Relaxed structures: Fm-3m ScSb(100) on Fm-3m TaN(100)

5 cells of ScSb(100) on 9 of TaN(100), with [031] along [011]; the film is strained by +0.3% and +0.3% in the plane and +0.1% along its normal. The learned potential PET-MAD placed the film on the substrate, for up to three pairs of terminations. DFT then relaxed up to 6 Å on each side of the interface, with the rest of the substrate held and the rest of the film rigid, and the same atoms of each slab alone.

The interface (54 N, 20 Sb, 20 Sc and 54 Ta atoms), relaxed in r2SCAN+rVV10:
148
Lattice="9.3095 0 0 0 9.3095 0 0 0 36" pbc="T T F"
N 2.826 3.003 6.538
N 5.929 3.003 6.538
N 9.032 3.003 6.538
N 2.826 6.106 6.538
N 5.929 6.106 6.538
N 9.032 6.106 6.538
N 2.826 9.209 6.538
N 5.929 9.209 6.538
N 9.032 9.209 6.538
Ta 1.272 1.448 6.899
Ta 4.376 1.448 6.899
Ta 7.479 1.448 6.899
Ta 1.272 4.551 6.899
Ta 4.376 4.551 6.899
Ta 7.479 4.551 6.899
Ta 1.272 7.654 6.899
Ta 4.376 7.654 6.899
Ta 7.479 7.654 6.899
Ta 2.865 3.025 8.825
Ta 5.969 3.025 8.825
Ta 9.072 3.025 8.825
Ta 2.865 6.128 8.825
Ta 5.969 6.128 8.825
Ta 9.072 6.128 8.825
Ta 2.865 9.231 8.825
Ta 5.969 9.231 8.825
Ta 9.072 9.231 8.825
N 1.314 1.476 9.076
N 4.418 1.476 9.076
N 7.521 1.476 9.076
N 1.314 4.58 9.076
N 4.418 4.58 9.076
N 7.521 4.58 9.076
N 1.314 7.683 9.076
N 4.418 7.683 9.076
N 7.521 7.683 9.076
N 2.802 3.011 11.079
N 5.905 3.011 11.079
N 9.009 3.011 11.079
N 2.802 6.114 11.079
N 5.905 6.114 11.079
N 9.009 6.114 11.079
N 2.802 9.217 11.079
N 5.905 9.217 11.079
N 9.009 9.217 11.079
Ta 1.259 1.462 11.29
Ta 4.362 1.462 11.29
Ta 7.465 1.462 11.29
Ta 1.259 4.565 11.29
Ta 4.362 4.565 11.29
Ta 7.465 4.565 11.29
Ta 1.259 7.668 11.29
Ta 4.362 7.668 11.29
Ta 7.465 7.668 11.29
Ta 3.109 0.131 13.258
Ta 6.198 0.132 13.265
Ta 9.299 0.159 13.253
Ta 0.001 3.27 13.25
Ta 3.098 3.261 13.254
Ta 6.198 3.282 13.267
Ta 3.125 6.356 13.267
Ta 6.209 6.354 13.264
Ta 9.263 6.378 13.283
N 4.659 1.698 13.503
N 7.732 1.716 13.489
N 1.538 4.835 13.502
N 1.544 7.894 13.497
N 1.537 1.697 13.567
N 4.639 4.808 13.596
N 7.738 4.801 13.602
N 4.657 7.9 13.596
N 7.737 7.909 13.61
N 2.988 0.046 15.507
N 9.171 0.127 15.516
N 3.078 3.149 15.512
N 9.3 3.246 15.519
N 6.13 6.302 15.518
N 6.189 0.168 15.578
N 6.122 3.17 15.592
N 9.292 6.27 15.574
N 2.991 6.352 15.585
Ta 4.487 1.591 15.685
Ta 7.808 1.724 15.693
Ta 1.555 4.633 15.693
Ta 1.375 7.941 15.689
Ta 1.48 1.62 15.814
Ta 4.614 4.778 15.835
Ta 7.68 4.79 15.847
Ta 4.603 7.849 15.825
Ta 7.633 7.816 15.845
N 7.632 1.509 17.723
N 4.706 1.827 17.723
N 1.364 4.875 17.72
N 1.693 7.806 17.725
Ta 3.143 0.098 17.777
Ta 5.885 0.058 17.795
Ta 9.289 0.051 17.794
Ta 9.182 3.232 17.791
Ta 3.073 3.313 17.771
Ta 6.444 3.285 17.817
Ta 3.155 6.062 17.798
Ta 9.218 6.628 17.807
Ta 6.184 6.315 17.907
N 1.529 1.682 18.017
N 4.797 4.626 18.125
N 7.884 4.959 18.145
N 4.495 7.698 18.115
N 7.551 8.042 18.132
Sc 1.509 1.679 20.198
Sb 4.441 0.747 20.454
Sb 7.874 2.53 20.464
Sb 2.393 4.591 20.459
Sb 0.63 8.025 20.456
Sc 5.067 3.652 20.607
Sc 8.783 5.213 20.552
Sc 3.509 7.377 20.647
Sc 7.257 8.927 20.561
Sb 6.15 6.299 20.753
Sb 1.513 1.643 23.34
Sc 4.292 0.708 23.454
Sc 8.047 2.589 23.451
Sb 5.237 3.492 23.502
Sc 2.449 4.418 23.453
Sb 8.977 5.37 23.484
Sb 3.357 7.232 23.517
Sc 0.566 8.178 23.451
Sb 7.099 9.112 23.486
Sc 6.176 6.303 23.553
Sb 4.306 0.714 26.36
Sc 1.514 1.645 26.45
Sb 8.03 2.576 26.36
Sc 5.238 3.507 26.45
Sb 2.444 4.438 26.36
Sc 8.962 5.368 26.45
Sb 6.168 6.3 26.36
Sc 3.376 7.23 26.45
Sb 0.582 8.162 26.36
Sc 7.1 9.092 26.45
Sc 4.307 0.72 29.185
Sc 8.031 2.581 29.185
Sc 2.445 4.443 29.185
Sc 6.169 6.305 29.185
Sc 0.583 8.167 29.185
Sb 1.516 1.647 29.48
Sb 5.24 3.509 29.48
Sb 8.964 5.371 29.48
Sb 3.378 7.233 29.48
Sb 7.102 9.095 29.48

The strained slab of Fm-3m ScSb(100) alone (20 Sb and 20 Sc atoms), relaxed in r2SCAN+rVV10:
40
Lattice="9.3095 0 0 0 9.3095 0 0 0 22.4" pbc="T T F"
Sb 4.098 0.445 6.682
Sb 7.822 2.307 6.682
Sb 2.236 4.169 6.682
Sb 5.96 6.031 6.682
Sb 0.374 7.893 6.682
Sc 1.305 1.376 6.949
Sc 5.028 3.238 6.949
Sc 8.752 5.1 6.949
Sc 3.167 6.962 6.949
Sc 6.891 8.824 6.949
Sc 4.096 0.442 9.676
Sc 7.819 2.304 9.676
Sc 2.234 4.166 9.676
Sc 5.958 6.028 9.676
Sc 0.372 7.89 9.676
Sb 1.303 1.373 9.794
Sb 5.027 3.235 9.794
Sb 8.75 5.097 9.794
Sb 3.165 6.959 9.794
Sb 6.888 8.821 9.794
Sb 4.092 0.439 12.628
Sb 7.816 2.3 12.628
Sb 2.231 4.162 12.628
Sb 5.954 6.024 12.628
Sb 0.369 7.886 12.628
Sc 1.3 1.369 12.718
Sc 5.024 3.231 12.718
Sc 8.748 5.093 12.718
Sc 3.162 6.954 12.718
Sc 6.886 8.816 12.718
Sc 4.093 0.444 15.453
Sc 7.817 2.306 15.453
Sc 2.231 4.168 15.453
Sc 5.955 6.029 15.453
Sc 0.369 7.891 15.453
Sb 1.302 1.372 15.749
Sb 5.026 3.233 15.749
Sb 8.75 5.095 15.749
Sb 3.164 6.957 15.749
Sb 6.888 8.819 15.749
